Relaxed crystal structures

Cs2FeF7 (Fm-3m), relaxed in PBE+U:
{"group": "Fm-3m", "cell": {"a": 9.241}, "sites": [["Cs", "8c", 0.25, 0.25, 0.25], ["F", "4a", 0, 0, 0], ["Fe", "4b", 0.5, 0.5, 0.5], ["F", "24e", 0.3012, 0, 0]]}

Rb2FePdF6 (I4/mmm), relaxed in r2SCAN+U:
{"group": "I4/mmm", "cell": {"a": 6.029, "c": 8.37}, "sites": [["Rb", "4d", 0, 0.5, 0.25], ["Fe", "2a", 0, 0, 0], ["Pd", "2b", 0, 0, 0.5], ["F", "4e", 0, 0, 0.2378], ["F", "8h", 0.2446, 0.2446, 0]]}
